Relaxed structures: Pnma Ca2Sn(001) on Cmcm Ta3N5(001)

2 cells of Ca2Sn(001) on 4 of Ta3N5(001), with [100] along [100]; the film is strained by +1.6% and −2.0% in the plane and +0.0% along its normal. The learned potential PET-MAD placed the film on the substrate, for up to three pairs of terminations. DFT then relaxed up to 6 Å on each side of the interface, with the rest of the substrate held and the rest of the film rigid, and the same atoms of each slab alone.

The interface (40 Ca, 100 N, 20 Sn and 60 Ta atoms), relaxed in r2SCAN+rVV10:
220
Lattice="-7.7481 0 0 0 -10.2404 0 0 0 61.44" pbc="T T F"
N -5.814 -8.221 6.606
N -1.94 -8.221 6.606
N -3.877 -3.101 6.606
N -0.003 -3.101 6.606
Ta -3.877 -8.779 6.872
Ta -0.003 -8.779 6.872
Ta -5.814 -3.659 6.872
Ta -1.94 -3.659 6.872
N -5.813 -5.424 7.328
N -1.939 -5.424 7.328
N -3.876 -0.303 7.328
N -0.002 -0.303 7.328
Ta -5.812 -7 8.431
Ta -1.938 -7 8.431
Ta -3.875 -1.879 8.431
Ta -0.001 -1.879 8.431
N -3.875 -7.733 8.541
N -0.001 -7.733 8.541
N -5.812 -2.613 8.541
N -1.938 -2.613 8.541
N -5.809 -5.583 9.939
N -1.935 -5.583 9.939
N -7.746 -0.463 9.939
N -3.873 -0.463 9.939
N -5.812 -8.254 10.343
N -1.938 -8.254 10.343
N -3.875 -3.133 10.343
N -0.001 -3.133 10.343
Ta -7.745 -8.86 10.54
Ta -3.872 -8.86 10.54
Ta -5.809 -3.74 10.54
Ta -1.935 -3.74 10.54
Ta -5.811 -6.489 11.753
Ta -1.937 -6.489 11.753
Ta -3.874 -1.369 11.753
Ta 0 -1.369 11.753
N -3.874 -7.083 11.893
N 0 -7.083 11.893
N -5.811 -1.963 11.893
N -1.937 -1.963 11.893
N -3.874 -9.759 12.361
N 0 -9.759 12.361
N -5.811 -4.639 12.361
N -1.937 -4.639 12.361
Ta -3.874 -8.224 13.704
Ta 0 -8.224 13.704
N -5.811 -7.547 13.704
N -1.937 -7.547 13.704
Ta -5.811 -3.104 13.704
Ta -1.937 -3.104 13.704
N -3.874 -2.426 13.704
N 0 -2.426 13.704
N -3.874 -9.759 15.048
N 0 -9.759 15.048
N -5.811 -4.639 15.048
N -1.937 -4.639 15.048
N -3.874 -7.083 15.516
N 0 -7.083 15.516
N -5.811 -1.963 15.516
N -1.937 -1.963 15.516
Ta -5.811 -6.489 15.656
Ta -1.937 -6.489 15.656
Ta -3.874 -1.369 15.656
Ta 0 -1.369 15.656
Ta -3.874 -8.872 16.889
Ta 0 -8.872 16.889
Ta -5.811 -3.752 16.889
Ta -1.937 -3.752 16.889
N -5.811 -8.278 17.029
N -1.937 -8.278 17.029
N -3.874 -3.158 17.029
N 0 -3.158 17.029
N -5.811 -5.602 17.497
N -1.937 -5.602 17.497
N -3.874 -0.482 17.497
N 0 -0.482 17.497
N -3.874 -7.814 18.84
N 0 -7.814 18.84
Ta -5.811 -7.136 18.84
Ta -1.937 -7.136 18.84
N -5.811 -2.694 18.84
N -1.937 -2.694 18.84
Ta -3.874 -2.016 18.84
Ta 0 -2.016 18.84
N -5.811 -5.602 20.184
N -1.937 -5.602 20.184
N -3.874 -0.482 20.184
N 0 -0.482 20.184
N -5.811 -8.278 20.652
N -1.937 -8.278 20.652
N -3.874 -3.158 20.652
N 0 -3.158 20.652
Ta -3.874 -8.872 20.792
Ta 0 -8.872 20.792
Ta -5.811 -3.752 20.792
Ta -1.937 -3.752 20.792
Ta -5.811 -6.489 22.025
Ta -1.937 -6.489 22.025
Ta -3.874 -1.369 22.025
Ta 0 -1.369 22.025
N -3.874 -7.083 22.165
N 0 -7.083 22.165
N -5.811 -1.963 22.165
N -1.937 -1.963 22.165
N -3.874 -9.759 22.633
N 0 -9.759 22.633
N -5.811 -4.639 22.633
N -1.937 -4.639 22.633
Ta -3.874 -8.224 23.976
Ta 0 -8.224 23.976
N -5.811 -7.547 23.976
N -1.937 -7.547 23.976
Ta -5.811 -3.104 23.976
Ta -1.937 -3.104 23.976
N -3.874 -2.426 23.976
N 0 -2.426 23.976
N -3.874 -9.759 25.32
N 0 -9.759 25.32
N -5.811 -4.639 25.32
N -1.937 -4.639 25.32
N -3.874 -7.083 25.788
N 0 -7.083 25.788
N -5.811 -1.963 25.788
N -1.937 -1.963 25.788
Ta -5.811 -6.489 25.928
Ta -1.937 -6.489 25.928
Ta -3.874 -1.369 25.928
Ta 0 -1.369 25.928
Ta -0.006 -8.87 27.149
Ta -3.864 -8.767 27.068
Ta -5.813 -3.728 27.148
N -5.833 -8.272 27.229
N -1.92 -8.285 27.208
Ta -1.932 -3.734 27.155
N -7.745 -3.17 27.265
N -3.873 -3.057 27.293
N -5.817 -5.578 27.785
N -1.933 -5.583 27.797
N -7.742 -0.495 27.782
N -3.885 -0.304 28.109
N -3.88 -7.604 28.849
N -0.002 -7.771 29.086
Ta -5.818 -7.081 29.142
N -5.802 -2.752 29.091
N -1.937 -2.688 29.083
Ta -1.956 -7.085 29.2
Ta -7.742 -2.022 29.181
Ta -3.879 -2.146 29.332
Ta -3.893 -9.437 29.931
N -2.097 -8.907 30.499
N -5.638 -8.744 30.62
N -7.699 -0.677 30.623
Ta -7.74 -9.023 30.744
N -5.772 -5.932 30.71
Ta -1.88 -4.137 30.691
N -7.744 -3.553 30.659
N -1.963 -5.999 30.75
Ta -5.835 -4.073 30.754
N -3.967 -0.9 30.838
N -3.849 -3.598 30.895
Ca -2.026 -0.669 32.081
Ca -5.83 -0.815 32.313
Ca -5.096 -7.244 32.502
Sn -0.109 -3.377 33.09
Ca -3.623 -3.665 33.386
Sn -0.029 -8.754 33.477
Ca -0.901 -6.089 34.563
Sn -3.978 -1.029 35.09
Ca -0.74 -1.05 35.064
Sn -3.982 -6.097 35.279
Ca -5.963 -8.653 36.02
Ca -6.092 -3.674 36.05
Ca -2.234 -8.622 36.977
Ca -2.274 -3.664 37.148
Sn -0.146 -6.148 37.932
Sn -0.146 -1.028 37.932
Ca -4.688 -6.143 38.26
Ca -4.688 -1.023 38.26
Ca -7.192 -8.71 39.63
Ca -7.192 -3.589 39.63
Sn -3.984 -8.705 39.957
Sn -3.984 -3.585 39.957
Ca -1.902 -6.147 40.724
Ca -1.902 -1.027 40.724
Ca -5.775 -6.15 41.929
Ca -5.775 -1.03 41.929
Sn -0.109 -8.704 42.699
Sn -0.109 -3.584 42.699
Ca -3.315 -8.707 43.026
Ca -3.315 -3.587 43.026
Ca -0.813 -6.141 44.398
Ca -0.813 -1.02 44.398
Sn -4.023 -6.147 44.724
Sn -4.023 -1.027 44.724
Ca -6.104 -8.702 45.493
Ca -6.104 -3.582 45.493
Ca -2.229 -8.703 46.702
Ca -2.229 -3.583 46.702
Sn -0.146 -6.148 47.467
Sn -0.146 -1.028 47.467
Ca -4.688 -6.143 47.795
Ca -4.688 -1.023 47.795
Ca -7.192 -8.71 49.166
Ca -7.192 -3.589 49.166
Sn -3.984 -8.705 49.493
Sn -3.984 -3.585 49.493
Ca -1.928 -6.147 50.295
Ca -1.928 -1.026 50.295
Ca -5.793 -6.148 51.442
Ca -5.793 -1.028 51.442
Sn -0.101 -8.704 52.275
Sn -0.101 -3.584 52.275
Ca -3.229 -8.707 52.553
Ca -3.229 -3.587 52.553
Ca -0.965 -6.147 54.012
Ca -0.965 -1.027 54.012
Sn -4.109 -6.147 54.144
Sn -4.109 -1.026 54.144
Ca -5.766 -8.704 54.779
Ca -5.766 -3.584 54.779

The strained slab of Pnma Ca2Sn(001) alone (40 Ca and 20 Sn atoms), relaxed in r2SCAN+rVV10:
60
Lattice="-7.7481 0 0 0 -10.2404 0 0 0 35.84" pbc="T T F"
Ca -6.13 -6.103 6.85
Ca -6.13 -0.983 6.85
Sn -0.024 -8.663 7.458
Sn -0.024 -3.543 7.458
Ca -3.186 -8.664 7.637
Ca -3.186 -3.544 7.637
Ca -0.9 -6.104 9.091
Ca -0.9 -0.983 9.091
Sn -4.052 -6.104 9.347
Sn -4.052 -0.984 9.347
Ca -6.092 -8.663 10.186
Ca -6.092 -3.543 10.186
Ca -2.208 -8.664 11.372
Ca -2.208 -3.543 11.372
Sn -0.151 -6.106 12.138
Sn -0.151 -0.986 12.138
Ca -4.693 -6.102 12.466
Ca -4.693 -0.981 12.466
Ca -7.197 -8.668 13.836
Ca -7.197 -3.548 13.836
Sn -3.989 -8.664 14.164
Sn -3.989 -3.543 14.164
Ca -1.908 -6.106 14.93
Ca -1.908 -0.985 14.93
Ca -5.781 -6.108 16.135
Ca -5.781 -0.988 16.135
Sn -0.115 -8.662 16.905
Sn -0.115 -3.542 16.905
Ca -3.321 -8.665 17.233
Ca -3.321 -3.545 17.233
Ca -0.818 -6.099 18.604
Ca -0.818 -0.979 18.604
Sn -4.028 -6.106 18.93
Sn -4.028 -0.985 18.93
Ca -6.109 -8.661 19.699
Ca -6.109 -3.54 19.699
Ca -2.234 -8.661 20.908
Ca -2.234 -3.541 20.908
Sn -0.151 -6.106 21.674
Sn -0.151 -0.986 21.674
Ca -4.693 -6.102 22.002
Ca -4.693 -0.981 22.002
Ca -7.197 -8.668 23.372
Ca -7.197 -3.548 23.372
Sn -3.989 -8.664 23.699
Sn -3.989 -3.543 23.699
Ca -1.934 -6.105 24.501
Ca -1.934 -0.985 24.501
Ca -5.798 -6.106 25.648
Ca -5.798 -0.986 25.648
Sn -0.106 -8.662 26.481
Sn -0.106 -3.542 26.481
Ca -3.234 -8.666 26.759
Ca -3.234 -3.545 26.759
Ca -0.971 -6.106 28.218
Ca -0.971 -0.986 28.218
Sn -4.115 -6.105 28.35
Sn -4.115 -0.985 28.35
Ca -5.771 -8.662 28.985
Ca -5.771 -3.542 28.985
